Relaxed point defects in Nb2MoO8 (P1)

Each is one defect in a periodic cell, named by the atoms that it adds and removes. Nearby atoms may have rearranged, and its site needn't be the most stable one. Unless it was free, the lattice is the bulk crystal's, which may come from another functional.

One O vacancy (Mo8Nb16O63, charge +2), loosely relaxed in r2SCAN:
87
Lattice="-7.735 -7.9595 -0.0008 -5.7825 0.0734 10.0893 -11.5527 3.9882 -0.0012" pbc="T T T"
O -7.756 -5.83 0.008
Nb -15.445 -4.117 0.007
O -11.612 -1.769 0.032
Nb -7.715 -0.099 0.006
O -11.612 2.17 0.046
O -11.698 -5.674 0.059
O -7.698 -1.891 0.059
O -5.759 -3.85 0.44
O -17.356 -3.712 0.443
O -9.673 -3.764 0.474
O -13.551 -3.643 0.452
O -13.538 0.193 0.458
O -9.651 0.215 0.472
O -5.791 0.225 0.477
O -1.957 0.284 0.487
O -19.304 -3.711 2.147
O -15.45 -3.656 2.087
O -7.728 -3.737 2.131
O -7.726 0.244 2.142
O -15.432 0.277 2.111
O -11.596 -3.683 2.157
O -11.587 0.291 2.15
O -3.869 0.318 2.165
O -13.591 -5.639 2.58
Nb -17.388 -3.459 2.64
O -17.369 -1.66 2.625
O -9.662 -1.677 2.593
O -5.799 -1.678 2.589
O -13.541 2.315 2.571
O -9.611 2.313 2.61
Nb -9.677 -7.467 2.713
O -9.675 -5.658 2.701
Nb -13.509 -3.459 2.668
Nb -9.654 -3.477 2.668
Nb -5.814 -3.481 2.657
O -13.54 -1.65 2.678
Nb -13.501 0.512 2.697
Nb -9.649 0.507 2.655
Nb -5.799 0.515 2.666
O -17.349 -3.673 4.534
O -13.441 -3.72 4.546
O -17.313 0.314 4.544
O -9.615 0.255 4.547
O -21.158 -3.745 4.598
O -9.574 -3.605 4.577
O -5.714 0.305 4.552
O -13.44 0.403 4.586
O -17.122 -5.593 6.319
O -9.432 -5.599 6.297
O -15.278 -3.532 6.332
Mo -16.987 -3.313 6.329
O -13.253 -1.63 6.319
O -7.556 0.407 6.347
Mo -9.261 0.665 6.339
O -11.429 -7.543 6.424
O -13.296 -5.613 6.39
O -19.141 -3.552 6.43
O -11.412 -3.578 6.408
O -7.567 -3.558 6.412
Mo -20.85 -3.307 6.411
Mo -13.123 -3.331 6.363
Mo -9.281 -3.348 6.403
O -17.144 -1.612 6.36
O -5.569 -1.623 6.366
O -15.266 0.433 6.374
O -11.405 0.454 6.404
Mo -5.407 0.647 6.376
Mo -16.974 0.665 6.354
Mo -13.118 0.675 6.43
O -9.441 -1.648 6.505
O -13.277 2.378 6.554
O -17.275 -3.679 8.183
O -13.49 -3.677 8.185
O -13.459 0.174 8.2
O -17.29 0.312 8.198
O -5.772 0.27 8.195
O -9.57 0.4 8.198
O -9.592 -3.866 8.255
O -21.172 -3.432 8.305
Nb -17.368 -3.647 10.047
O -9.68 -1.581 10.006
O -13.487 2.157 9.98
Nb -13.514 -3.951 10.06
Nb -9.659 -3.351 10.066
Nb -5.815 0.088 10.071
Nb -17.361 0.185 10.064
Nb -9.654 0.502 10.067

One Nb vacancy (Mo8Nb15O64, charge -5), loosely relaxed in r2SCAN:
87
Lattice="-7.735 -7.9595 -0.0008 -5.7825 0.0734 10.0893 -11.5527 3.9882 -0.0012" pbc="T T T"
O -11.58 -1.805 0.048
O -7.696 -1.782 0.022
O -3.948 -1.804 0.004
O -11.578 2.158 0.003
O -7.801 -5.786 0.054
Nb -15.515 -3.971 0.089
Nb -7.685 0.027 0.054
Nb -19.246 -3.987 0.186
O -13.473 -3.744 0.43
O -9.676 -3.709 0.422
O -5.805 -3.793 0.495
O -13.513 0.241 0.468
O -9.646 0.218 0.468
O -2 0.21 0.478
O -5.786 0.294 0.5
O -15.414 -3.688 2.012
O -19.376 -3.742 2.115
O -11.592 -3.746 2.109
O -7.777 -3.633 2.114
O -15.427 0.264 2.119
O -11.602 0.253 2.148
O -7.719 0.323 2.174
O -3.86 0.29 2.153
O -9.716 2.33 2.462
O -9.655 -5.663 2.643
Nb -13.595 -3.628 2.584
Nb -9.722 -3.477 2.597
Nb -9.657 0.603 2.627
Nb -9.634 -7.486 2.692
O -13.538 -5.643 2.728
Nb -5.833 -3.739 2.663
O -13.51 -1.719 2.669
O -9.711 -1.676 2.659
O -5.849 -1.562 2.673
Nb -13.515 0.403 2.673
O -13.537 2.239 2.671
Nb -5.751 0.314 2.778
O -17.474 -1.452 3.018
O -9.626 -3.699 4.524
O -21.304 -3.685 4.6
O -17.039 -3.74 4.575
O -13.479 -3.629 4.574
O -13.467 0.301 4.595
O -9.659 0.411 4.552
O -17.255 0.673 4.594
O -5.597 0.32 4.679
O -19.092 -3.488 6.17
Mo -16.944 -3.247 6.179
O -17.124 -1.501 6.164
O -7.588 -3.51 6.345
Mo -13.173 -3.31 6.339
Mo -9.317 -3.326 6.321
O -9.474 -1.613 6.284
O -7.569 0.414 6.279
O -17.114 -5.574 6.447
O -13.325 -5.562 6.444
O -9.432 -5.575 6.391
O -11.433 -3.566 6.353
Mo -20.799 -3.306 6.414
O -13.24 -1.584 6.39
O -15.255 0.468 6.439
O -11.412 0.465 6.392
Mo -16.979 0.699 6.383
Mo -13.133 0.661 6.407
Mo -9.273 0.682 6.359
O -13.271 2.376 6.4
O -15.206 -3.454 6.54
Mo -13.163 -7.28 6.56
O -5.556 -1.578 6.6
O -11.437 -7.485 6.657
O -17.418 -3.587 8.131
O -20.86 -3.652 8.189
O -13.335 -3.652 8.233
O -9.601 -3.608 8.17
O -17.361 0.231 8.197
O -9.574 0.245 8.16
O -13.415 0.31 8.217
O -5.997 0.393 8.257
Nb -17.397 -3.898 9.948
O -17.37 -5.727 9.984
O -23.165 -3.616 10.007
O -21.203 -1.705 10.01
Nb -13.529 -3.912 10.079
Nb -9.664 -3.891 10.063
Nb -17.362 0.072 10.081
Nb -9.645 0.093 10.085
O -13.534 2.244 10.061

One Nb vacancy (Mo8Nb15O64, charge -4, atomic moments summing to 0.8 μB), loosely relaxed in r2SCAN:
87
Lattice="-7.735 -7.9595 -0.0008 -5.7825 0.0734 10.0893 -11.5527 3.9882 -0.0012" pbc="T T T"
O -7.836 -5.782 0.033
O -7.724 -1.785 0.033
O -3.956 -1.794 0.037
Nb -7.696 0.026 0.034
O -11.582 2.176 0.004
Nb -15.494 -3.98 0.071
O -11.59 -1.789 0.082
Nb -19.239 -3.974 0.194
O -13.473 -3.693 0.441
O -9.69 -3.7 0.442
O -5.819 -3.828 0.509
O -9.651 0.233 0.48
O -2.009 0.221 0.503
O -13.52 0.279 0.479
O -5.799 0.25 0.5
O -15.371 -3.772 2.051
O -19.388 -3.716 2.129
O -7.78 -3.675 2.131
O -15.441 0.265 2.141
O -11.619 -3.765 2.163
O -11.617 0.311 2.159
O -3.902 0.342 2.176
O -7.705 0.362 2.184
O -9.72 2.363 2.452
O -13.615 -5.65 2.624
O -9.679 -5.629 2.638
Nb -13.585 -3.465 2.591
Nb -9.72 -3.455 2.611
O -5.879 -1.663 2.645
O -13.542 -1.633 2.643
Nb -9.662 0.638 2.626
Nb -9.643 -7.44 2.691
Nb -5.841 -3.889 2.673
O -9.727 -1.656 2.658
Nb -13.527 0.508 2.664
O -13.593 2.32 2.68
Nb -5.765 0.131 2.767
O -17.465 -1.617 2.939
O -13.468 -3.651 4.546
O -9.594 -3.696 4.527
O -17.022 -3.765 4.593
O -21.296 -3.647 4.606
O -13.447 0.323 4.575
O -5.576 0.315 4.637
O -9.648 0.448 4.55
O -17.262 0.586 4.573
O -19.086 -3.513 6.182
Mo -16.93 -3.26 6.193
O -17.143 -1.517 6.163
O -11.424 -3.608 6.334
Mo -13.155 -3.317 6.339
Mo -9.309 -3.32 6.331
O -9.5 -1.612 6.279
O -7.552 0.361 6.26
O -13.354 -5.576 6.432
O -9.394 -5.569 6.406
O -7.581 -3.481 6.363
Mo -20.789 -3.3 6.41
O -13.189 -1.593 6.358
O -15.243 0.429 6.418
O -11.397 0.503 6.393
Mo -16.964 0.671 6.375
Mo -13.12 0.671 6.397
Mo -9.249 0.675 6.358
O -13.291 2.381 6.394
O -17.046 -5.582 6.48
O -15.185 -3.426 6.54
O -11.435 -7.466 6.65
Mo -13.162 -7.288 6.554
O -5.521 -1.602 6.553
O -17.409 -3.584 8.145
O -20.87 -3.654 8.201
O -13.309 -3.645 8.227
O -9.613 -3.603 8.179
O -17.336 0.228 8.196
O -9.553 0.23 8.162
O -13.411 0.296 8.204
O -5.97 0.375 8.251
O -17.401 -5.72 9.991
Nb -17.404 -3.89 9.957
O -13.529 2.241 10.043
Nb -13.543 -3.907 10.075
Nb -9.674 -3.882 10.068
O -23.153 -3.596 10.064
O -21.19 -1.699 10.055
Nb -17.367 0.087 10.084
Nb -9.65 0.105 10.076

One Mo vacancy (Mo7Nb16O64, charge -6), loosely relaxed in r2SCAN:
87
Lattice="-7.735 -7.9595 -0.0008 -5.7825 0.0734 10.0893 -11.5527 3.9882 -0.0012" pbc="T T T"
Nb -15.39 -3.964 0.01
O -7.671 -1.808 0.004
Nb -11.537 0.014 0.034
Nb -7.685 -0.001 0.015
O -7.695 2.178 0.038
Nb -19.226 -3.953 0.055
O -11.491 2.189 0.076
O -7.702 -5.789 0.209
O -11.54 -1.786 0.157
O -3.818 -1.785 0.175
O -17.307 -3.682 0.405
O -9.591 -3.698 0.442
O -5.731 -3.726 0.437
O -5.764 0.289 0.425
O -13.453 -3.739 0.452
O -9.604 0.24 0.517
O -1.891 0.215 0.527
O -13.451 0.295 0.528
O -15.37 -3.594 2.125
O -7.673 -3.591 2.131
O -19.248 -3.699 2.244
O -11.508 -3.719 2.207
O -15.378 0.28 2.16
O -7.688 0.275 2.184
O -11.54 0.367 2.219
O -3.821 0.359 2.165
O -5.72 -1.571 2.436
O -13.53 -5.601 2.507
O -9.54 2.395 2.505
O -9.572 -5.596 2.562
Nb -13.42 -3.447 2.614
Nb -9.611 -3.406 2.598
Nb -5.753 -3.402 2.639
O -13.402 -1.622 2.595
Nb -9.618 -7.396 2.668
O -9.648 -1.592 2.667
O -17.35 -1.499 2.711
Nb -13.487 0.537 2.678
Nb -5.745 0.542 2.663
Nb -9.611 0.606 2.66
O -13.484 2.352 2.726
Nb -17.287 -3.374 2.8
O -9.403 -3.726 4.449
O -17.174 -3.701 4.489
O -13.37 -3.733 4.459
O -21.313 -3.566 4.538
O -13.594 0.214 4.535
O -5.71 0.38 4.493
O -9.717 0.473 4.528
O -17.298 0.673 4.48
O -19.243 -3.748 6.22
O -9.641 -1.607 6.18
O -17.391 -1.412 6.177
O -11.297 -3.705 6.323
Mo -9.581 -3.329 6.3
O -13.445 2.293 6.335
O -13.381 -5.681 6.352
O -9.27 -5.565 6.432
O -15.287 -3.698 6.413
Mo -13.632 -3.573 6.352
O -7.602 -3.374 6.387
Mo -20.843 -3.311 6.378
O -13.401 -1.815 6.401
Mo -17.28 0.236 6.357
O -11.639 0.349 6.386
O -15.432 0.416 6.398
Mo -5.437 0.41 6.438
O -7.678 0.451 6.351
Mo -13.38 0.577 6.378
Mo -9.405 0.602 6.412
O -11.428 -7.49 6.484
O -5.647 -1.367 6.45
O -17.391 -5.728 6.645
O -13.287 -3.821 8.242
O -21.08 -3.7 8.217
O -17.349 -3.506 8.219
O -9.474 -3.524 8.222
O -9.669 0.024 8.199
O -13.583 0.286 8.236
O -13.574 -7.516 8.322
O -17.324 0.326 8.293
O -17.275 -5.773 9.948
Nb -17.312 -3.883 9.901
O -21.135 -1.687 10.04
Nb -13.447 -3.924 10.082
Nb -9.597 -3.856 10.053
Nb -9.606 0.115 10.083

One Mo vacancy (Mo7Nb16O64, charge -5, atomic moments summing to 0.8 μB), loosely relaxed in r2SCAN:
87
Lattice="-7.735 -7.9595 -0.0008 -5.7825 0.0734 10.0893 -11.5527 3.9882 -0.0012" pbc="T T T"
Nb -15.392 -3.959 0.017
O -7.666 -1.792 0.031
Nb -11.514 0.014 0.018
Nb -7.675 0.013 0.022
Nb -3.827 0.06 0.012
O -7.678 -5.778 0.098
Nb -19.226 -3.948 0.08
O -11.521 -1.789 0.095
O -3.795 -1.773 0.105
O -11.488 2.201 0.083
O -7.669 2.188 0.055
O -17.313 -3.697 0.409
O -13.445 -3.735 0.427
O -9.559 -3.706 0.442
O -5.709 -3.705 0.44
O -1.892 0.236 0.544
O -13.43 0.294 0.493
O -9.593 0.257 0.525
O -5.754 0.283 0.483
O -15.348 -3.624 2.139
O -7.651 -3.629 2.122
O -15.359 0.314 2.133
O -19.247 -3.665 2.233
O -11.484 -3.683 2.186
O -11.524 0.34 2.199
O -7.683 0.306 2.192
O -3.826 0.331 2.198
O -5.727 -1.588 2.519
O -13.485 -5.596 2.58
O -9.584 -5.597 2.609
Nb -13.394 -3.424 2.593
Nb -9.587 -3.412 2.586
Nb -5.732 -3.426 2.639
O -13.42 -1.605 2.552
O -9.601 -1.601 2.642
O -9.56 2.389 2.565
Nb -9.623 -7.402 2.682
O -17.312 -1.517 2.659
Nb -5.753 0.546 2.685
Nb -13.464 0.552 2.659
Nb -9.608 0.593 2.672
O -13.441 2.366 2.679
Nb -17.273 -3.385 2.8
O -9.393 -3.695 4.466
O -17.183 -3.639 4.513
O -13.254 -3.623 4.458
O -13.564 0.268 4.509
O -9.73 0.39 4.539
O -5.859 0.353 4.536
O -17.235 0.539 4.497
O -21.327 -3.62 4.556
O -19.268 -3.6 6.321
O -11.341 -3.6 6.319
Mo -13.557 -3.463 6.333
Mo -9.596 -3.343 6.304
O -17.263 -1.556 6.277
O -9.526 -1.626 6.253
O -13.456 2.347 6.35
O -11.619 -7.457 6.445
O -13.357 -5.614 6.353
O -9.459 -5.572 6.411
O -15.165 -3.934 6.356
O -7.561 -3.557 6.369
Mo -20.904 -3.318 6.39
O -13.577 -1.715 6.39
O -5.703 -1.505 6.433
Mo -17.288 0.098 6.359
Mo -5.596 0.21 6.447
O -11.676 0.333 6.372
O -15.393 0.421 6.391
Mo -13.439 0.623 6.378
O -7.717 0.572 6.394
Mo -9.488 0.659 6.412
O -17.512 -5.67 6.511
O -21.217 -3.7 8.209
O -13.213 -3.691 8.22
O -17.219 -3.59 8.194
O -9.442 -3.576 8.198
O -9.74 0.137 8.202
O -13.544 0.32 8.254
O -17.254 0.354 8.272
O -5.917 0.38 8.297
Nb -17.282 -3.884 9.902
O -17.267 -5.767 10.01
Nb -21.131 0.129 10.048
Nb -13.417 -3.9 10.056
O -21.129 -1.688 10.052

One interstitial O atom (Mo8Nb16O65, charge -2), loosely relaxed in r2SCAN:
89
Lattice="-7.735 -7.9595 -0.0008 -5.7825 0.0734 10.0893 -11.5527 3.9882 -0.0012" pbc="T T T"
O -11.602 -5.837 0.014
Nb -19.284 -3.968 0.009
Nb -15.387 -3.972 0.026
O -11.543 2.188 0.016
O -7.697 2.175 0.001
O -7.794 -5.791 0.14
O -15.364 -1.82 0.176
O -13.472 -3.772 0.494
O -9.616 -3.789 0.485
O -17.35 -3.736 0.504
O -5.792 0.125 0.511
O -13.518 0.228 0.496
O -9.665 0.236 0.451
O -1.949 0.186 0.491
O -5.831 -3.295 0.771
O -11.564 -3.692 2.127
O -15.47 0.291 2.132
O -7.718 0.285 2.126
O -19.304 -3.698 2.17
O -15.419 -3.72 2.21
O -3.878 0.22 2.15
O -11.584 0.271 2.153
O -7.705 -3.743 2.251
O -13.508 -5.639 2.598
Nb -9.616 -3.457 2.62
Nb -17.365 -3.427 2.648
O -17.354 -1.626 2.592
O -9.634 -1.647 2.597
Nb -13.575 0.516 2.567
Nb -9.664 0.527 2.611
Nb -5.8 0.518 2.646
O -13.509 2.324 2.625
O -9.65 2.333 2.635
Nb -9.681 -7.457 2.664
O -9.716 -5.659 2.65
Nb -13.469 -3.454 2.663
O -13.5 -1.646 2.69
Nb -5.813 -3.417 2.783
O -5.858 -1.614 2.973
O -13.321 -3.704 4.542
O -9.725 -3.659 4.528
O -17.452 -3.612 4.534
O -9.538 0.298 4.512
O -13.551 0.375 4.541
O -21.165 -3.681 4.563
O -17.039 0.171 4.637
O -5.745 0.457 4.576
O -15.315 -3.549 6.134
O -7.518 -3.493 6.095
O -17.174 -5.607 6.303
O -9.438 -5.586 6.332
Mo -9.229 -3.307 6.336
O -13.334 -1.566 6.317
O -5.556 -1.587 6.331
O -11.41 0.43 6.268
Mo -9.274 0.646 6.343
Mo -13.128 0.667 6.322
O -11.433 -7.516 6.385
Mo -13.147 -7.255 6.39
O -13.265 -5.551 6.434
O -19.147 -3.543 6.43
Mo -20.86 -3.306 6.393
Mo -17.007 -3.321 6.359
Mo -13.16 -3.278 6.397
O -9.413 -1.593 6.353
O -7.55 0.455 6.395
Mo -16.959 0.691 6.422
O -13.261 2.381 6.395
O -11.444 -3.453 6.527
O -17.143 -1.618 6.472
O -15.243 0.481 6.574
O -9.227 -3.68 8.118
O -13.813 -3.597 8.093
O -17.194 -3.752 8.163
O -21.179 -3.607 8.217
O -13.312 0.3 8.192
O -9.635 0.329 8.165
O -5.737 0.331 8.211
O -17.478 0.363 8.181
O -11.569 -4.469 8.928
Nb -13.234 -3.956 9.943
Nb -9.979 -3.987 9.938
O -17.382 -1.758 10.032
O -13.582 -1.776 10.049
O -9.632 -1.794 9.979
Nb -17.257 -3.954 10.084
Nb -17.452 0.048 10.081
Nb -13.528 0.028 10.053
Nb -9.648 0.009 10.056

One interstitial O atom (Mo8Nb16O65, charge -1, atomic moments summing to 0.8 μB), relaxed in r2SCAN:
89
Lattice="-7.735 -7.9595 -0.0008 -5.7825 0.0734 10.0893 -11.5527 3.9882 -0.0012" pbc="T T T"
O -11.639 -5.822 0.022
Nb -15.405 -3.997 0.015
O -7.812 -1.844 0.006
O -11.589 2.169 0.023
Nb -11.56 3.968 0.006
O -7.723 -5.79 0.127
O -15.461 -1.806 0.18
O -17.357 -3.774 0.499
O -9.611 -3.813 0.476
O -13.489 -3.728 0.484
O -5.793 0.124 0.516
O -13.542 0.186 0.489
O -1.945 0.242 0.486
O -9.67 0.251 0.452
O -5.816 -3.392 0.682
O -11.566 -3.678 2.115
O -15.458 0.317 2.127
O -11.596 0.264 2.142
O -7.725 0.299 2.132
O -19.305 -3.689 2.163
O -15.424 -3.724 2.198
O -7.707 -3.725 2.215
O -3.873 0.239 2.155
O -13.509 -5.631 2.586
Nb -9.625 -3.454 2.629
Nb -17.368 -3.427 2.647
O -17.353 -1.625 2.579
O -9.642 -1.647 2.588
Nb -13.553 0.528 2.611
Nb -9.665 0.53 2.621
O -13.496 2.334 2.601
O -9.669 2.334 2.643
Nb -9.679 -7.446 2.67
O -9.709 -5.644 2.663
Nb -13.478 -3.453 2.656
O -13.524 -1.647 2.695
Nb -5.797 0.527 2.652
Nb -5.808 -3.422 2.757
O -5.857 -1.621 2.91
O -13.303 -3.707 4.544
O -17.434 -3.601 4.535
O -9.723 -3.643 4.535
O -9.549 0.29 4.516
O -13.546 0.392 4.549
O -21.158 -3.684 4.568
O -17.078 0.193 4.614
O -5.738 0.451 4.572
O -7.53 -3.51 6.133
O -15.297 -3.557 6.161
O -17.176 -5.6 6.299
O -9.443 -5.576 6.334
Mo -9.237 -3.306 6.339
O -13.325 -1.581 6.299
O -5.561 -1.593 6.324
O -11.411 0.426 6.277
Mo -13.124 0.673 6.349
Mo -9.272 0.655 6.342
O -11.432 -7.516 6.387
Mo -13.143 -7.257 6.391
O -13.267 -5.552 6.442
O -19.142 -3.522 6.43
Mo -20.855 -3.294 6.392
Mo -16.993 -3.318 6.357
Mo -13.145 -3.287 6.38
O -9.404 -1.596 6.361
O -7.551 0.463 6.392
Mo -16.958 0.688 6.413
O -13.249 2.384 6.423
O -11.428 -3.46 6.543
O -17.122 -1.616 6.465
O -15.244 0.479 6.557
O -9.279 -3.668 8.148
O -13.755 -3.579 8.122
O -17.201 -3.752 8.164
O -21.177 -3.594 8.222
O -13.318 0.272 8.196
O -9.633 0.335 8.167
O -5.739 0.316 8.21
O -17.467 0.362 8.18
O -11.559 -4.68 8.87
Nb -13.328 -3.935 9.978
Nb -9.849 -3.944 9.995
O -17.358 -1.758 10.026
O -9.598 -1.766 10.02
Nb -17.282 -3.944 10.075
Nb -17.442 0.045 10.074
Nb -13.53 0.033 10.066
Nb -9.651 0.041 10.057
O -13.463 2.233 10.077

One interstitial Nb atom (Mo8Nb17O64, charge +5), loosely relaxed in r2SCAN:
89
Lattice="-7.735 -7.9595 -0.0008 -5.7825 0.0734 10.0893 -11.5527 3.9882 -0.0012" pbc="T T T"
O -11.598 -1.613 0.013
O -7.687 2.179 0.019
O -11.632 -5.705 0.117
O -7.863 -5.71 0.059
O -15.456 -1.839 0.099
O -7.811 -1.772 0.104
O -11.662 2.324 0.082
O -5.837 -3.775 0.467
O -17.397 -3.734 0.454
O -13.498 -3.707 0.525
O -9.722 -3.695 0.531
O -13.525 0.244 0.474
O -5.799 0.19 0.535
O -1.996 0.24 0.501
O -9.676 0.333 0.485
Nb -11.625 -5.694 1.947
O -15.483 -3.823 2.165
O -7.723 -3.751 2.189
O -19.305 -3.65 2.164
O -11.609 -3.695 2.243
O -15.448 0.256 2.152
O -11.624 0.271 2.173
O -7.781 0.33 2.181
O -3.898 0.258 2.22
O -5.884 -1.789 2.637
O -17.378 -1.738 2.579
O -13.596 -1.682 2.621
O -9.661 -1.62 2.602
O -13.581 2.252 2.568
O -9.777 2.322 2.624
O -13.384 -5.693 2.662
O -9.872 -5.742 2.701
Nb -5.775 -3.832 2.693
Nb -17.383 -3.655 2.677
Nb -13.666 -3.499 2.714
Nb -9.547 -3.404 2.706
Nb -5.96 0.013 2.7
Nb -1.828 0.105 2.717
Nb -13.524 0.319 2.682
Nb -9.719 0.473 2.682
O -17.281 -3.654 4.532
O -9.555 -3.642 4.548
O -17.254 0.279 4.54
O -13.44 0.331 4.535
O -9.573 0.302 4.539
O -5.781 0.314 4.537
O -21.08 -3.759 4.552
O -13.514 -3.676 4.554
O -11.407 -7.501 6.308
Mo -13.111 -7.257 6.334
O -17.127 -5.558 6.336
O -9.414 -5.587 6.301
O -11.4 -3.512 6.332
O -13.261 -1.588 6.345
O -5.539 -1.579 6.325
O -11.385 0.453 6.346
O -13.25 -5.56 6.351
O -19.091 -3.504 6.366
O -15.25 -3.525 6.388
O -7.523 -3.526 6.366
Mo -20.797 -3.287 6.379
Mo -16.949 -3.274 6.353
Mo -13.1 -3.282 6.368
Mo -9.23 -3.295 6.39
O -17.088 -1.581 6.368
O -9.386 -1.599 6.413
O -15.232 0.478 6.377
O -7.531 0.476 6.379
Mo -16.937 0.716 6.366
Mo -13.087 0.688 6.381
Mo -9.236 0.706 6.353
O -13.235 2.381 6.406
O -9.594 -3.756 8.168
O -17.323 -3.658 8.167
O -21.151 -3.627 8.183
O -13.426 -3.633 8.197
O -13.408 0.279 8.194
O -5.702 0.334 8.168
O -17.284 0.389 8.184
O -9.611 0.352 8.172
Nb -13.549 -7.548 10.012
Nb -9.667 -3.955 10.039
Nb -21.232 -3.889 10.035
Nb -17.388 -3.318 9.974
Nb -9.669 -0.021 9.981
Nb -13.538 0.157 10.049
Nb -17.392 0.556 10.042
Nb -13.523 -3.714 10.052
O -9.694 -1.796 10.058

One interstitial Mo atom (Mo9Nb16O64, charge +6), loosely relaxed in r2SCAN:
89
Lattice="-7.735 -7.9595 -0.0008 -5.7825 0.0734 10.0893 -11.5527 3.9882 -0.0012" pbc="T T T"
O -11.38 -5.687 0.005
O -8.043 -5.709 0.013
O -3.916 -1.876 0.026
O -15.411 -1.829 0.047
O -7.799 -1.676 0.016
O -11.649 2.239 0.023
O -11.568 -1.698 0.087
O -7.82 2.254 0.093
O -9.676 -3.808 0.406
O -5.864 0.276 0.434
O -1.964 0.308 0.389
O -13.539 -3.826 0.467
O -5.792 -3.773 0.452
O -17.363 -3.625 0.471
O -13.502 0.219 0.49
O -9.692 0.302 0.498
Mo -9.726 -5.754 0.699
O -19.369 -3.714 2.116
O -11.555 -3.697 2.137
O -7.78 -3.65 2.126
O -3.833 0.205 2.085
O -15.448 -3.718 2.194
O -15.448 0.174 2.173
O -11.592 0.282 2.181
O -7.737 0.328 2.185
O -9.709 -5.694 2.436
O -13.469 -1.841 2.536
O -5.789 -1.709 2.507
O -13.424 -5.751 2.571
O -17.482 -1.657 2.583
O -9.722 2.384 2.553
Nb -13.526 -3.877 2.727
Nb -5.802 -3.605 2.702
Nb -17.374 -3.491 2.706
O -9.67 -1.561 2.656
Nb -13.502 -0.024 2.703
Nb -5.845 0.243 2.69
Nb -9.684 0.579 2.72
O -13.536 2.096 2.671
Nb -9.668 -3.328 2.764
Nb -1.952 -0.129 2.753
O -21.185 -3.636 4.526
O -5.775 0.253 4.542
O -17.313 0.356 4.55
O -17.286 -3.659 4.558
O -13.48 -3.688 4.567
O -9.587 -3.684 4.567
O -13.434 0.178 4.563
O -9.573 0.405 4.584
O -11.425 -7.502 6.332
Mo -13.127 -7.266 6.346
O -13.281 -5.574 6.33
O -19.126 -3.514 6.34
Mo -13.099 0.687 6.337
O -13.259 2.381 6.282
O -9.427 -5.582 6.383
O -17.119 -5.534 6.44
O -15.268 -3.502 6.435
O -11.397 -3.517 6.361
O -7.547 -3.523 6.399
Mo -20.827 -3.282 6.356
Mo -16.968 -3.263 6.369
Mo -13.101 -3.295 6.384
Mo -9.25 -3.277 6.406
O -17.121 -1.568 6.363
O -13.263 -1.605 6.428
O -9.4 -1.586 6.398
O -5.564 -1.584 6.417
O -15.261 0.475 6.359
O -11.394 0.465 6.389
O -7.539 0.477 6.444
Mo -16.961 0.71 6.382
Mo -9.245 0.73 6.407
O -21.161 -3.701 8.178
O -13.389 -3.708 8.211
O -9.592 -3.695 8.208
O -17.397 -3.601 8.206
O -17.28 0.324 8.222
O -9.627 0.337 8.232
O -13.482 0.384 8.186
O -5.637 0.38 8.209
Nb -24.943 -3.846 10.033
Nb -21.227 -3.74 10.027
Nb -17.512 -3.425 10.039
Nb -13.391 -3.395 10.043
Nb -9.829 -0.033 10.045
Nb -13.587 0.433 10.028
Nb -21.178 0.082 10.063
Nb -17.376 0.334 10.071

One interstitial Mo atom (Mo9Nb16O64, charge +5, atomic moments summing to 0.9 μB), loosely relaxed in r2SCAN:
89
Lattice="-7.735 -7.9595 -0.0008 -5.7825 0.0734 10.0893 -11.5527 3.9882 -0.0012" pbc="T T T"
O -15.419 -1.808 0.027
O -3.92 -1.833 0.035
O -7.787 -1.704 0.003
O -11.662 2.241 0.014
O -11.633 -1.717 0.059
O -7.83 2.244 0.063
O -9.684 -3.74 0.435
O -5.851 0.288 0.447
O -13.551 -3.823 0.469
O -5.799 -3.776 0.463
O -17.387 -3.624 0.466
O -13.508 0.236 0.498
O -9.687 0.283 0.491
O -1.976 0.29 0.455
Mo -9.739 -5.703 0.794
O -19.357 -3.736 2.144
O -7.782 -3.652 2.142
O -3.859 0.205 2.126
O -15.462 -3.71 2.177
O -11.568 -3.704 2.151
O -15.453 0.189 2.176
O -11.59 0.282 2.176
O -7.739 0.314 2.171
O -9.701 -5.703 2.532
O -13.492 -1.829 2.543
O -5.818 -1.714 2.523
O -9.702 2.38 2.547
O -13.472 -5.745 2.588
O -17.483 -1.655 2.589
Nb -13.53 -3.876 2.711
Nb -5.814 -3.615 2.703
Nb -17.389 -3.496 2.696
O -9.681 -1.561 2.661
Nb -1.957 -0.117 2.748
Nb -13.504 -0.012 2.698
Nb -5.83 0.232 2.69
Nb -9.672 0.575 2.707
O -13.546 2.103 2.68
Nb -9.672 -3.329 2.763
O -21.173 -3.646 4.537
O -5.763 0.254 4.544
O -17.285 -3.664 4.551
O -13.476 -3.681 4.557
O -9.575 -3.678 4.571
O -13.427 0.191 4.561
O -17.309 0.35 4.552
O -9.568 0.405 4.572
O -11.413 -7.504 6.334
Mo -13.117 -7.267 6.35
O -13.267 -5.574 6.328
O -19.119 -3.512 6.341
O -11.386 -3.514 6.35
Mo -13.091 0.685 6.339
O -13.256 2.38 6.3
O -9.42 -5.575 6.389
O -17.111 -5.535 6.432
O -15.257 -3.502 6.42
O -7.537 -3.525 6.404
Mo -20.821 -3.279 6.362
Mo -16.959 -3.267 6.362
Mo -13.091 -3.293 6.369
Mo -9.24 -3.276 6.407
O -17.112 -1.57 6.351
O -13.253 -1.601 6.413
O -9.384 -1.584 6.376
O -5.551 -1.591 6.406
O -15.249 0.466 6.36
O -11.386 0.469 6.373
O -7.528 0.479 6.424
Mo -16.95 0.703 6.384
Mo -9.234 0.727 6.397
O -21.158 -3.688 8.182
O -13.379 -3.7 8.19
O -9.593 -3.662 8.21
O -17.381 -3.595 8.187
O -17.265 0.324 8.218
O -9.622 0.308 8.198
O -13.456 0.367 8.187
O -5.641 0.359 8.194
Nb -13.441 -7.807 10.034
O -17.206 -5.636 10.048
Nb -21.249 -3.745 10.038
Nb -17.506 -3.488 10.03
Nb -13.406 -3.45 10.033
Nb -9.792 0.027 10.037
Nb -13.565 0.401 10.035
O -13.817 -5.644 10.075
Nb -9.63 -3.881 10.072
Nb -17.372 0.316 10.074
